Relaxed surfaces of Ti8Ga4CN3 (P-3m1)

Miller indices refer to the conventional cell with roughly a = 3.0 Å, c = 26.7 Å. A slab's termination, or an adsorbate's site, needn't be the most stable one. Unless it was free, the lattice is the bulk crystal's, which may come from another functional.

A (10-18) slab (5 C, 20 Ga, 15 N and 40 Ti atoms), relaxed in r2SCAN:
80
Lattice="3.018 0 0 0 33.7592 0 0 0 24.297" pbc="T T F"
Ti 0 25.962 7.388
Ga 0 28.727 7.381
Ti 0 8.951 7.508
Ga 0 11.759 7.482
N 0 32.504 7.928
N 0 15.529 7.971
Ti 1.509 31.103 8.029
Ti 1.509 14.127 8.091
C 0 24.134 8.059
Ti 1.509 0.101 8.158
N 0 7.164 8.157
Ti 1.509 16.882 8.184
Ga 0 2.363 8.671
Ga 0 19.144 8.687
Ti 0 22.172 8.687
Ti 0 5.288 8.8
Ga 1.509 10.288 9.437
Ti 1.509 24.489 9.386
Ga 1.509 27.25 9.353
Ti 1.509 7.558 9.466
C 1.509 22.465 10.034
N 1.509 5.562 10.119
Ti 0 12.503 10.149
N 1.509 13.939 10.134
Ti 0 15.371 10.143
Ti 0 29.454 10.062
N 1.509 30.893 10.061
Ti 0 32.33 10.101
Ti 1.509 3.571 10.733
Ti 1.509 20.448 10.711
Ga 1.509 0.822 10.766
Ga 1.509 17.647 10.794
Ti 0 5.905 11.507
Ga 0 8.666 11.519
Ti 0 22.792 11.47
Ga 0 25.58 11.491
N 0 3.929 12.148
C 0 20.809 12.148
Ti 1.509 27.837 12.102
N 0 29.277 12.104
Ti 1.509 30.723 12.123
Ti 1.509 10.894 12.174
N 0 12.341 12.193
Ti 1.509 13.78 12.195
Ti 0 1.953 12.79
Ga 0 16.037 12.806
Ti 0 18.825 12.827
Ga 0 32.951 12.778
Ga 1.509 7.036 13.531
Ga 1.509 23.97 13.503
Ti 1.509 4.287 13.563
Ti 1.509 21.169 13.586
Ti 0 29.114 14.148
N 1.509 2.296 14.178
Ti 0 9.287 14.196
N 1.509 10.725 14.236
Ti 0 12.163 14.235
Ti 0 26.247 14.154
N 1.509 27.678 14.162
C 1.509 19.152 14.263
Ti 1.509 0.3 14.831
Ga 1.509 14.367 14.944
Ti 1.509 17.128 14.911
Ga 1.509 31.33 14.86
Ti 0 2.57 15.497
Ga 0 5.495 15.626
Ti 0 19.446 15.61
Ga 0 22.473 15.61
N 0 0.694 16.14
Ti 1.509 7.757 16.139
Ti 1.509 24.735 16.113
C 0 17.483 16.238
Ti 1.509 27.49 16.206
Ti 1.509 10.514 16.268
N 0 26.088 16.326
N 0 9.113 16.369
Ga 0 29.858 16.815
Ti 0 32.666 16.789
Ga 0 12.89 16.916
Ti 0 15.656 16.909

A (10-17) slab (5 C, 20 Ga, 15 N and 40 Ti atoms), relaxed in r2SCAN with the first 30 atoms held:
80
Lattice="3.018 0 0 1.509 32.2059 0 0 0 25.3749" pbc="T T F"
Ga 3.018 1.768 10.687
Ti 1.509 31.178 10.875
N 3.018 5.477 11.131
Ti 1.509 6.918 11.067
Ti 1.509 4.048 11.203
Ti 3.018 11.943 11.36
Ga 3.018 9.183 11.572
Ga 1.509 17.083 11.732
C 1.509 29.236 11.652
Ti 1.509 14.324 11.944
Ti 3.018 22.219 12.101
Ti 3.018 19.348 12.237
N 1.509 20.79 12.173
Ti 1.509 27.294 12.429
Ga 1.509 24.499 12.616
N 1.509 12.391 12.727
Ga 1.509 0.283 12.838
Ti 3.018 29.693 13.026
Ti 3.018 5.433 13.218
N 1.509 3.992 13.282
Ti 3.018 2.563 13.354
Ti 1.509 10.458 13.511
Ga 1.509 7.699 13.723
C 3.018 27.751 13.803
Ga 3.018 15.598 13.883
Ti 3.018 12.839 14.095
N 3.018 19.305 14.324
Ti 1.509 20.734 14.252
Ti 1.509 17.864 14.388
Ti 3.018 25.809 14.58
C 1.509 32.017 7.416
Ga 1.509 19.888 7.519
Ti 1.509 17.077 7.735
N 1.509 23.678 7.784
Ti 3.018 25.043 7.919
Ti 3.018 22.29 7.985
Ti 1.509 30.259 8.133
Ga 1.509 27.302 8.348
Ti 1.509 0.469 8.461
N 1.509 15.337 8.505
Ga 1.509 3.266 8.625
N 1.509 6.974 8.89
Ti 3.018 8.336 9.018
Ti 3.018 5.586 9.082
Ti 1.509 13.516 9.291
Ga 1.509 10.614 9.377
C 3.018 30.74 9.46
Ga 3.018 18.551 9.559
Ti 3.018 15.826 9.782
N 3.018 22.245 10.037
Ti 1.509 23.678 9.964
Ti 1.509 20.812 10.125
Ti 3.018 28.766 10.256
Ga 3.018 25.972 10.493
N 3.018 13.881 10.586
Ga 3.018 23.014 14.824
N 3.018 10.899 14.869
Ga 1.509 30.997 14.964
Ti 1.509 28.193 15.206
Ti 1.509 3.96 15.332
N 3.018 2.525 15.422
Ti 1.509 1.092 15.486
Ti 3.018 8.952 15.672
Ga 3.018 6.223 15.896
C 1.509 26.232 15.986
Ga 1.509 14.175 16.077
Ti 1.509 11.263 16.165
Ti 3.018 16.458 16.437
Ti 3.018 19.213 16.369
N 1.509 17.825 16.566
Ti 1.509 24.334 16.788
N 1.509 9.439 16.95
Ga 1.509 21.59 16.881
Ga 3.018 29.619 17.142
Ti 3.018 26.706 17.306
Ti 3.018 2.46 17.472
Ti 1.509 31.91 17.528
N 1.509 1.068 17.668
Ti 1.509 7.697 17.717
Ga 1.509 4.873 17.94

A (01-17) slab (5 C, 20 Ga, 15 N and 40 Ti atoms), relaxed in r2SCAN with the first 29 atoms held:
80
Lattice="3.018 0 0 -1.509 32.2059 0 0 0 25.3391" pbc="T T F"
Ti 0 3.553 10.747
Ti 0 27.789 10.955
C 1.509 29.236 11.015
Ti 0 30.683 11.075
Ti 1.509 22.714 11.283
N 0 5.477 11.536
Ga 1.509 25.489 11.484
Ga 0 17.578 11.652
Ti 0 20.338 11.864
Ti 1.509 12.438 12.024
N 0 13.876 12.09
Ti 1.509 15.314 12.157
Ti 0 7.413 12.317
Ga 0 10.173 12.529
N 0 22.274 12.645
Ga 1.509 2.263 12.696
Ti 1.509 5.037 12.898
Ti 1.509 29.274 13.106
C 0 30.721 13.166
Ti 1.509 32.168 13.226
Ti 0 24.199 13.434
Ga 0 26.974 13.635
N 1.509 6.962 13.687
Ga 1.509 19.063 13.803
Ti 1.509 21.823 14.015
Ti 0 13.923 14.175
N 1.509 15.361 14.241
Ti 0 16.798 14.308
Ti 1.509 8.898 14.468
Ga 0 14.768 7.435
N 0 10.965 7.707
Ti 0 17.581 7.655
Ti 1.509 9.599 7.848
Ti 1.509 12.354 7.906
Ti 0 4.466 8.087
Ga 0 7.319 8.237
N 0 19.323 8.424
Ga 0 31.595 8.454
Ti 1.509 2.145 8.594
C 0 27.703 8.761
Ti 1.509 26.305 8.867
Ti 1.509 29.15 8.92
Ti 0 21.147 9.208
Ga 0 24.026 9.306
N 1.509 4.021 9.389
Ga 1.509 16.11 9.48
Ti 1.509 18.836 9.701
Ti 0 10.98 9.891
N 1.509 12.417 9.955
Ti 0 13.849 10.045
Ti 1.509 5.946 10.167
Ga 1.509 8.697 10.408
Ga 0 0.78 10.511
N 1.509 20.78 10.503
Ga 1.509 11.666 14.782
N 1.509 23.768 14.787
Ga 0 3.761 14.872
Ti 0 6.496 15.041
C 0 0.017 15.341
Ti 0 30.785 15.254
Ti 1.509 1.464 15.426
Ti 1.509 25.707 15.6
N 0 8.472 15.835
Ga 1.509 28.462 15.806
Ga 0 20.486 15.997
Ti 0 23.405 16.081
Ti 1.509 15.441 16.292
Ti 1.509 18.2 16.356
N 0 16.833 16.486
Ga 0 13.104 16.795
Ti 0 10.358 16.893
N 0 25.231 16.873
Ga 1.509 5.137 16.973
Ti 1.509 7.983 17.095
Ti 0 0.058 17.441
Ti 0 2.9 17.499
C 1.509 1.497 17.616
Ti 0 26.978 17.631
Ga 0 29.772 17.842
N 1.509 9.694 17.87

A (01-17) slab (5 C, 20 Ga, 15 N and 40 Ti atoms), relaxed in r2SCAN with the first 30 atoms held:
80
Lattice="3.018 0 0 -1.509 32.2059 0 0 0 25.2469" pbc="T T F"
N 1.509 9.421 10.636
Ti 0 10.859 10.702
Ti 1.509 2.959 10.863
Ga 1.509 5.719 11.075
N 1.509 17.82 11.191
Ga 1.509 30.014 11.242
Ti 0 0.583 11.444
Ti 0 24.82 11.652
C 1.509 26.267 11.712
Ti 0 27.714 11.771
Ti 1.509 19.744 11.979
N 0 2.507 12.233
Ga 1.509 22.519 12.181
Ga 0 14.609 12.349
Ti 0 17.369 12.561
Ti 1.509 9.468 12.721
N 0 10.906 12.787
Ti 1.509 12.344 12.853
Ti 0 4.444 13.014
Ga 0 7.204 13.226
N 0 19.305 13.341
Ga 0 31.499 13.393
Ti 1.509 2.068 13.595
Ti 1.509 26.304 13.803
C 0 27.751 13.863
Ti 1.509 29.199 13.922
Ti 0 21.229 14.13
Ga 0 24.004 14.332
N 1.509 3.992 14.384
Ga 1.509 16.093 14.5
C 1.509 23.225 7.303
Ti 0 21.806 7.421
Ti 0 24.629 7.475
Ti 1.509 16.78 7.73
Ga 1.509 19.565 7.881
Ga 0 11.728 8.077
N 1.509 31.946 8.065
Ti 0 14.465 8.235
N 0 7.968 8.395
Ti 1.509 6.603 8.526
Ti 1.509 9.354 8.59
Ti 0 1.458 8.819
Ga 0 4.346 8.934
N 0 16.342 9.032
Ti 0 31.285 9.045
Ga 0 28.554 9.14
Ti 1.509 23.282 9.497
C 0 24.746 9.537
Ti 1.509 26.191 9.609
Ti 0 18.256 9.828
Ga 0 21.001 10.037
N 1.509 0.982 10.085
Ga 1.509 13.127 10.159
Ti 1.509 15.879 10.393
Ti 0 7.994 10.58
Ti 1.509 18.819 14.705
Ti 0 10.938 14.842
N 1.509 12.368 14.924
Ti 0 13.805 14.987
Ti 1.509 5.933 15.185
Ga 1.509 8.676 15.417
N 1.509 20.805 15.485
Ga 0 0.76 15.601
Ti 0 3.546 15.717
Ti 0 27.836 15.953
Ti 0 30.679 16.034
C 1.509 29.292 16.12
Ga 1.509 25.445 16.401
N 0 5.449 16.538
Ti 1.509 22.703 16.511
Ga 0 17.442 16.642
Ti 0 20.33 16.751
Ti 1.509 12.437 16.968
Ti 1.509 15.187 17.042
N 0 13.821 17.172
Ti 0 7.326 17.342
Ga 0 10.065 17.479
N 0 22.05 17.498
Ga 1.509 2.302 17.698
Ti 1.509 4.999 17.84

A (01-16) slab (5 C, 20 Ga, 15 N and 40 Ti atoms), relaxed in r2SCAN:
80
Lattice="3.018 0 0 0 30.7963 0 0 0 25.9174" pbc="T T F"
N 0 17.265 7.421
Ga 1.509 13.788 8.343
Ti 0 18.934 8.289
Ti 1.509 24.071 8.28
C 0 25.475 8.28
Ga 0 29.368 8.331
Ti 1.509 3.638 8.371
N 1.509 10.062 8.433
Ti 1.509 16.548 8.358
Ti 0 8.695 8.488
Ga 0 21.786 8.606
Ti 1.509 26.9 8.568
Ti 0 1.294 8.7
Ga 1.509 6.423 8.737
Ti 0 11.436 8.705
N 1.509 18.371 9.517
N 0 3.103 9.638
Ga 0 15.104 10.396
Ti 1.509 20.293 10.439
Ti 0 25.354 10.466
Ga 1.509 30.58 10.501
Ti 0 4.954 10.577
Ti 1.509 9.961 10.614
C 1.509 26.796 10.661
N 0 11.388 10.755
Ti 0 17.853 10.847
Ga 1.509 23.016 10.814
Ti 1.509 12.803 10.926
Ti 0 28.226 10.864
Ti 1.509 2.536 10.951
Ga 0 7.665 10.999
N 0 19.743 11.76
N 1.509 4.394 11.915
Ga 1.509 16.472 12.717
Ti 0 21.609 12.687
Ga 0 1.12 12.827
Ti 1.509 6.267 12.825
Ti 0 11.286 12.832
Ti 1.509 26.69 12.77
N 1.509 12.736 12.959
C 0 28.134 12.959
Ti 0 14.187 13.085
Ti 1.509 19.206 13.092
Ga 0 24.353 13.09
Ti 1.509 29.579 13.148
Ti 0 3.864 13.23
Ga 1.509 9.001 13.201
N 1.509 21.079 14.002
N 0 5.73 14.157
Ga 0 17.807 14.918
Ti 1.509 12.67 14.992
Ti 1.509 22.937 14.966
Ga 1.509 2.457 15.103
Ti 0 7.619 15.07
Ti 0 28.042 15.053
N 0 14.084 15.163
Ti 1.509 15.512 15.303
Ti 0 20.519 15.341
C 1.509 29.473 15.257
Ga 1.509 25.689 15.416
Ti 0 0.118 15.451
Ti 1.509 5.179 15.479
Ga 0 10.368 15.521
N 0 22.369 16.279
N 1.509 7.102 16.4
Ti 0 14.037 17.213
Ga 1.509 19.05 17.18
Ti 0 24.178 17.218
Ga 0 3.687 17.311
Ti 1.509 29.369 17.35
Ti 0 16.777 17.43
N 1.509 15.411 17.485
Ti 1.509 21.834 17.546
C 0 -0.003 17.637
Ti 1.509 1.402 17.638
Ti 0 6.539 17.629
Ti 1.509 8.925 17.559
Ga 1.509 11.685 17.575
Ga 0 26.901 17.586
N 0 8.207 18.497

A (01-16) slab (5 C, 20 Ga, 15 N and 40 Ti atoms), relaxed in r2SCAN:
80
Lattice="3.018 0 0 0 30.7963 0 0 0 25.9768" pbc="T T F"
N 0 5.957 7.493
Ti 1.509 22.953 8.347
C 1.509 29.405 8.342
Ga 1.509 2.452 8.356
Ti 1.509 5.226 8.424
Ti 0 7.609 8.382
N 0 14.118 8.42
Ga 0 17.885 8.368
Ti 0 28.006 8.363
Ti 1.509 12.746 8.459
Ti 0 0.039 8.619
Ga 0 10.474 8.703
Ti 1.509 15.486 8.715
Ti 0 20.606 8.692
Ga 1.509 25.722 8.692
N 1.509 7.031 9.606
N 0 22.424 9.614
Ga 0 3.742 10.425
Ti 1.509 8.963 10.529
Ga 1.509 19.136 10.522
Ti 0 24.273 10.546
Ti 1.509 29.313 10.534
Ti 0 13.985 10.598
C 0 30.751 10.721
N 1.509 15.417 10.755
Ti 1.509 1.381 10.902
Ti 0 6.506 10.925
Ga 1.509 11.674 10.947
Ti 0 16.838 10.941
Ti 1.509 21.864 10.939
Ga 0 26.996 10.931
N 0 8.386 11.853
N 1.509 23.739 11.881
Ga 1.509 5.117 12.816
Ti 0 10.264 12.777
Ti 1.509 15.289 12.819
Ga 0 20.462 12.799
Ti 1.509 25.6 12.798
Ti 0 30.674 12.834
C 1.509 1.331 12.988
N 0 16.729 12.988
Ti 0 2.784 13.143
Ti 1.509 7.858 13.179
Ga 0 12.996 13.178
Ti 1.509 18.169 13.158
Ti 0 23.194 13.2
Ga 1.509 28.341 13.16
N 1.509 9.719 14.096
N 0 25.072 14.124
Ga 0 6.462 15.046
Ti 1.509 11.595 15.038
Ti 0 16.62 15.036
Ga 1.509 21.784 15.03
Ti 1.509 1.28 15.074
Ti 0 26.952 15.052
N 1.509 18.042 15.221
C 0 2.707 15.256
Ti 1.509 4.146 15.443
Ti 0 9.185 15.43
Ti 0 19.473 15.378
Ti 1.509 24.495 15.448
Ga 1.509 14.322 15.454
Ga 0 29.717 15.552
N 0 11.034 16.363
N 1.509 26.427 16.371
Ga 1.509 7.736 17.284
Ti 0 12.852 17.285
Ti 1.509 17.973 17.262
Ga 0 22.984 17.274
Ti 0 2.623 17.357
Ti 1.509 20.712 17.518
Ga 1.509 0.21 17.62
C 1.509 4.053 17.635
Ti 0 5.453 17.614
Ti 1.509 10.505 17.63
Ga 0 15.574 17.609
N 0 19.34 17.557
Ti 0 25.849 17.594
Ti 1.509 28.233 17.553
N 0 27.501 18.484

A (01-16) slab (5 C, 20 Ga, 15 N and 40 Ti atoms), relaxed in r2SCAN with the first 32 atoms held:
80
Lattice="3.018 0 0 0 30.7963 0 0 0 25.0627" pbc="T T F"
N 0 8.39 10.935
N 1.509 23.738 10.964
Ti 0 10.266 11.849
Ga 1.509 5.102 11.868
Ti 1.509 15.299 11.908
Ga 0 20.453 11.895
Ti 1.509 25.602 11.886
Ti 0 30.688 11.914
C 1.509 1.331 12.074
N 0 16.729 12.074
Ti 0 2.77 12.235
Ti 1.509 18.159 12.241
Ti 1.509 7.856 12.263
Ga 0 13.005 12.253
Ti 0 23.192 12.3
Ga 1.509 28.356 12.281
N 1.509 9.721 13.184
N 0 25.069 13.214
Ga 0 6.433 14.117
Ti 1.509 11.597 14.098
Ga 1.509 21.784 14.145
Ti 0 26.933 14.135
Ti 1.509 1.223 14.163
Ti 0 16.63 14.157
C 0 2.662 14.324
N 1.509 18.06 14.324
Ti 1.509 4.101 14.484
Ti 0 9.187 14.512
Ga 1.509 14.336 14.503
Ti 0 19.49 14.49
Ti 1.509 24.523 14.549
Ga 0 29.687 14.53
Ga 1.509 2.519 7.433
Ti 0 7.615 7.412
Ti 1.509 22.948 7.44
C 1.509 29.411 7.432
Ti 1.509 12.726 7.543
N 0 14.096 7.501
Ga 0 17.874 7.451
Ti 0 28.009 7.455
Ti 0 0.044 7.703
Ti 1.509 5.262 7.756
Ga 0 10.435 7.767
Ti 1.509 15.468 7.795
Ti 0 20.601 7.785
Ga 1.509 25.724 7.785
N 1.509 7.084 8.677
N 0 22.419 8.708
Ga 0 3.757 9.574
Ti 1.509 8.948 9.6
Ga 1.509 19.13 9.612
Ti 0 24.271 9.636
Ti 1.509 29.319 9.624
Ti 0 13.981 9.681
N 1.509 15.411 9.838
C 0 30.764 9.799
Ti 1.509 1.397 9.978
Ti 0 6.521 9.991
Ga 1.509 11.669 10.032
Ti 0 16.833 10.024
Ti 1.509 21.859 10.034
Ga 0 26.998 10.021
N 0 11.09 15.434
N 1.509 26.432 15.465
Ga 1.509 7.692 16.329
Ti 0 2.594 16.419
Ti 1.509 17.987 16.372
Ga 0 23 16.374
Ti 0 12.909 16.589
Ti 1.509 20.725 16.632
Ti 1.509 28.248 16.615
Ga 1.509 0.185 16.691
C 1.509 4.023 16.681
Ti 0 5.421 16.671
Ti 1.509 10.527 16.665
Ga 0 15.628 16.69
N 0 19.354 16.667
Ti 0 25.868 16.698
N 1.509 12.193 17.53
N 0 27.531 17.558

A (10-16) slab (5 C, 20 Ga, 15 N and 40 Ti atoms), relaxed in r2SCAN with the first 32 atoms held:
80
Lattice="3.018 0 0 0 30.7963 0 0 0 25.0366" pbc="T T F"
Ti 0 12.194 10.516
Ga 1.509 17.348 10.528
Ti 0 22.497 10.538
Ti 1.509 27.582 10.51
Ga 0 1.996 10.556
Ti 1.509 7.161 10.575
N 0 5.728 10.739
N 1.509 21.076 10.709
Ti 1.509 4.307 10.911
Ga 0 9.456 10.92
Ti 1.509 14.61 10.933
Ti 0 19.642 10.874
Ga 1.509 24.807 10.892
Ti 0 30.017 10.938
N 1.509 12.736 11.849
C 0 28.134 11.849
Ga 1.509 0.665 12.805
Ti 0 5.83 12.824
Ti 1.509 10.863 12.765
Ga 0 16.017 12.777
Ti 1.509 21.166 12.787
Ti 0 26.251 12.759
N 1.509 4.397 12.988
N 0 19.745 12.959
Ti 1.509 18.312 13.123
Ga 0 23.476 13.142
Ti 0 2.976 13.16
Ga 1.509 8.125 13.17
Ti 0 13.279 13.182
Ti 1.509 28.686 13.188
N 0 11.405 14.098
C 1.509 26.803 14.098
C 0 30.615 7.431
N 1.509 15.206 7.507
Ga 0 18.645 8.341
Ti 0 28.912 8.269
Ti 1.509 0.548 8.428
Ga 1.509 3.343 8.397
N 1.509 7.046 8.398
Ti 0 8.412 8.433
Ti 1.509 13.541 8.372
Ti 0 15.927 8.442
N 0 22.371 8.363
Ti 1.509 23.737 8.396
Ti 0 5.68 8.69
Ga 1.509 10.681 8.688
Ti 1.509 21.001 8.657
Ga 0 26.009 8.685
N 0 14.103 9.601
C 1.509 29.485 9.559
Ti 1.509 4.498 15.044
Ti 0 9.532 15.03
Ga 1.509 14.679 15.003
Ti 0 19.839 15.01
Ga 0 30.112 15.03
Ti 1.509 24.904 15.063
N 0 3.071 15.226
N 1.509 18.418 15.195
Ti 1.509 1.646 15.389
Ti 1.509 11.958 15.433
Ti 0 16.991 15.352
Ga 0 6.799 15.452
Ga 1.509 22.145 15.455
Ti 0 27.335 15.471
N 1.509 10.095 16.354
C 0 25.442 16.415
Ti 1.509 18.465 17.239
Ti 0 3.127 17.272
Ti 1.509 8.273 17.277
Ga 0 13.439 17.271
Ti 0 23.595 17.342
Ga 1.509 28.878 17.306
Ti 0 0.385 17.526
Ti 1.509 15.728 17.49
N 0 17.095 17.532
N 1.509 1.752 17.566
Ga 1.509 5.539 17.611
Ti 0 10.626 17.619
Ga 0 20.861 17.588
Ti 1.509 26.005 17.696

A (1 0 -1 10) slab (6 C, 24 Ga, 18 N and 48 Ti atoms), relaxed in r2SCAN with the first 36 atoms held:
96
Lattice="3.018 0 0 0 37.2238 0 0 0 25.5792" pbc="T T F"
Ti 0 0.056 10.785
Ti 1.509 18.66 10.777
Ti 1.509 9.032 11.072
Ti 0 27.696 11.123
N 0 10.463 11.259
N 1.509 29.116 11.3
Ti 1.509 11.883 11.436
Ti 0 30.547 11.487
Ti 1.509 2.299 11.774
Ti 0 20.919 11.782
Ga 1.509 5.054 12.043
Ga 0 23.705 12.081
N 1.509 0.26 12.21
C 0 18.872 12.21
Ga 0 14.039 12.339
Ga 1.509 32.69 12.377
Ti 0 16.825 12.638
Ti 1.509 35.445 12.646
Ti 0 7.197 12.933
Ti 1.509 25.861 12.984
N 1.509 8.628 13.12
N 0 27.281 13.161
Ti 0 10.048 13.297
Ti 1.509 28.711 13.348
Ti 0 0.464 13.635
Ti 1.509 19.084 13.643
Ga 0 3.219 13.904
Ga 1.509 21.869 13.942
C 1.509 17.037 14.071
N 0 35.649 14.071
Ga 1.509 12.204 14.2
Ga 0 30.855 14.238
Ti 1.509 14.989 14.499
Ti 0 33.609 14.507
Ti 1.509 5.362 14.794
Ti 0 24.025 14.845
Ti 1.509 12.726 7.474
N 0 14.122 7.469
Ti 0 31.396 7.526
N 1.509 32.795 7.514
Ti 1.509 15.444 7.836
Ti 0 34.12 7.878
Ti 1.509 5.75 8.102
Ti 0 24.526 8.08
Ga 1.509 8.567 8.327
Ga 0 27.284 8.343
C 0 22.631 8.53
N 1.509 3.906 8.563
Ga 0 17.616 8.614
Ga 1.509 36.317 8.602
Ti 0 20.611 8.945
Ti 1.509 1.968 9.021
Ti 0 10.82 9.206
Ti 1.509 29.506 9.261
N 1.509 12.263 9.415
N 0 30.937 9.469
Ti 0 13.703 9.609
Ti 1.509 32.378 9.659
Ti 0 4.157 9.903
Ti 1.509 22.835 9.888
Ga 0 6.892 10.149
Ga 1.509 25.586 10.178
C 1.509 20.75 10.314
N 0 2.103 10.359
Ga 1.509 15.878 10.51
Ga 0 34.55 10.531
N 0 6.789 14.969
N 1.509 25.454 15.013
Ti 1.509 8.209 15.128
Ti 0 26.877 15.17
Ti 0 17.224 15.531
Ti 1.509 35.857 15.474
Ga 1.509 1.366 15.948
Ga 0 20.066 15.945
N 1.509 33.806 15.929
C 0 15.14 15.972
Ga 0 10.317 16.094
Ga 1.509 29.009 16.119
Ti 0 13.056 16.385
Ti 1.509 31.744 16.37
Ti 0 3.632 16.558
Ti 1.509 22.309 16.623
N 1.509 4.941 16.93
Ti 0 6.347 16.976
N 0 23.622 16.985
Ti 1.509 25.031 17.023
Ti 0 33.913 17.285
Ti 1.509 15.265 17.355
Ga 1.509 18.119 17.592
Ga 0 36.602 17.65
C 1.509 13.253 17.742
N 0 31.977 17.712
Ga 1.509 8.617 17.876
Ga 0 27.329 17.902
Ti 1.509 11.363 18.201
Ti 0 30.13 18.166

A (10-19) slab (6 C, 24 Ga, 18 N and 48 Ti atoms), relaxed in r2SCAN with the first 36 atoms held:
96
Lattice="3.018 0 0 1.509 35.4375 0 0 0 26.0466" pbc="T T F"
C 1.509 18.088 10.877
Ti 3.018 1.515 11.312
Ga 1.509 13.269 11.26
Ti 3.018 25.108 11.283
Ga 3.018 4.28 11.436
Ti 1.509 16.066 11.413
N 1.509 26.536 11.385
Ti 3.018 27.974 11.497
N 1.509 34.939 11.855
Ti 1.509 6.468 12.212
N 3.018 7.906 12.324
Ti 3.018 18.375 12.297
Ga 1.509 30.161 12.273
Ti 1.509 9.333 12.426
Ga 3.018 21.172 12.45
Ti 1.509 32.926 12.397
C 3.018 16.353 12.832
Ga 3.018 11.534 13.214
Ti 1.509 23.373 13.238
N 3.018 24.801 13.34
Ti 3.018 35.218 13.267
Ga 1.509 2.546 13.391
Ti 3.018 14.331 13.367
Ti 1.509 26.239 13.452
N 3.018 33.205 13.81
Ti 3.018 4.733 14.167
Ga 3.018 28.426 14.228
N 1.509 6.171 14.279
Ti 1.509 16.64 14.252
Ti 3.018 7.599 14.381
Ga 1.509 19.438 14.405
Ti 3.018 31.191 14.352
C 1.509 14.618 14.787
Ga 1.509 9.799 15.169
Ti 3.018 21.638 15.193
Ti 1.509 33.483 15.222
Ga 1.509 16.851 7.408
N 1.509 30.008 7.409
Ti 3.018 4.767 7.47
Ti 1.509 19.62 7.49
Ti 3.018 28.614 7.496
Ga 3.018 7.6 7.597
Ti 3.018 31.354 7.699
N 3.018 2.948 8.022
Ti 1.509 9.934 8.347
N 3.018 11.343 8.32
Ti 3.018 21.882 8.329
Ga 1.509 33.584 8.306
Ga 3.018 24.624 8.501
Ti 3.018 1.042 8.579
Ti 1.509 12.674 8.613
C 3.018 19.881 8.872
Ga 3.018 14.955 9.181
Ti 1.509 3.273 9.349
Ti 1.509 26.84 9.341
Ti 3.018 17.837 9.446
Ga 1.509 6.011 9.457
N 3.018 28.272 9.464
Ti 1.509 29.717 9.574
N 1.509 1.247 9.908
Ti 3.018 8.189 10.295
Ti 1.509 20.152 10.301
Ga 3.018 31.926 10.326
N 1.509 9.619 10.376
Ga 1.509 22.937 10.439
Ti 3.018 34.66 10.428
Ti 3.018 11.05 10.484
Ga 3.018 0.777 15.338
Ti 1.509 12.575 15.35
N 1.509 23.078 15.287
Ti 3.018 24.509 15.369
N 1.509 31.461 15.755
Ti 1.509 2.982 16.09
N 3.018 4.426 16.195
Ti 3.018 14.898 16.2
Ga 1.509 26.694 16.205
Ti 1.509 5.858 16.319
Ti 1.509 29.433 16.314
Ga 3.018 17.837 16.408
C 3.018 12.846 16.797
Ga 3.018 8.027 17.11
Ti 1.509 20.045 17.071
Ti 3.018 31.665 17.084
Ti 1.509 22.783 17.321
N 3.018 21.376 17.359
Ga 3.018 34.558 17.352
Ti 3.018 10.796 17.567
N 3.018 29.76 17.641
Ti 3.018 1.351 17.965
Ga 1.509 16.155 18.004
Ga 3.018 25.114 18.066
Ti 3.018 4.09 18.165
Ti 1.509 13.164 18.168
Ti 3.018 27.941 18.193
N 1.509 2.699 18.255
C 1.509 11.341 18.673

A (10-11) slab (4 C, 16 Ga, 12 N and 32 Ti atoms), relaxed in r2SCAN with the first 28 atoms held:
64
Lattice="3.018 0 0 1.509 26.633 0 0 0 26.8418" pbc="T T F"
Ti 3.018 11.364 11.253
Ga 1.509 22.444 11.47
N 1.509 5.854 11.585
Ga 3.018 15.784 11.689
Ti 3.018 0.296 11.912
Ti 3.018 20.199 12.124
N 1.509 12.419 12.232
Ti 3.018 4.638 12.34
Ti 3.018 24.541 12.552
Ga 3.018 9.053 12.776
N 1.509 18.984 12.88
Ga 1.509 2.394 12.994
Ti 3.018 13.473 13.212
Ti 1.509 6.827 13.432
C 1.509 25.607 13.533
Ti 3.018 17.754 13.634
Ti 1.509 11.108 13.854
Ga 3.018 22.187 14.071
N 3.018 5.597 14.186
Ga 1.509 15.528 14.29
Ti 1.509 0.04 14.513
Ti 1.509 19.943 14.725
N 3.018 12.162 14.833
Ti 1.509 4.382 14.941
Ti 1.509 24.285 15.153
Ga 1.509 8.797 15.377
N 3.018 18.727 15.481
Ga 3.018 2.137 15.596
Ti 3.018 25.003 7.548
Ga 3.018 9.555 7.797
C 1.509 26.177 8.181
Ti 1.509 7.322 8.401
Ti 1.509 11.628 8.817
N 3.018 6.062 8.929
Ga 3.018 22.574 8.928
Ti 1.509 0.535 9.267
N 3.018 12.762 9.585
Ti 1.509 20.41 9.666
Ti 1.509 4.931 9.76
Ti 1.509 24.782 9.918
Ga 1.509 9.31 10.236
N 3.018 19.156 10.217
Ga 3.018 2.662 10.374
Ti 1.509 13.705 10.628
Ti 3.018 7.096 10.858
C 3.018 25.88 10.917
Ti 1.509 18.033 11.049
Ti 1.509 13.231 15.786
Ti 3.018 6.569 16.001
Ti 1.509 17.49 16.216
C 3.018 25.358 16.211
Ti 3.018 10.879 16.432
Ga 1.509 21.891 16.58
N 1.509 5.447 16.84
Ga 3.018 15.276 16.826
Ti 1.509 26.433 17.062
Ti 3.018 19.642 17.305
Ti 3.018 4.199 17.39
N 1.509 11.832 17.466
Ga 1.509 1.977 17.976
N 1.509 18.522 18.15
Ti 3.018 12.964 18.235
Ti 3.018 17.259 18.667
Ga 1.509 15.028 19.27
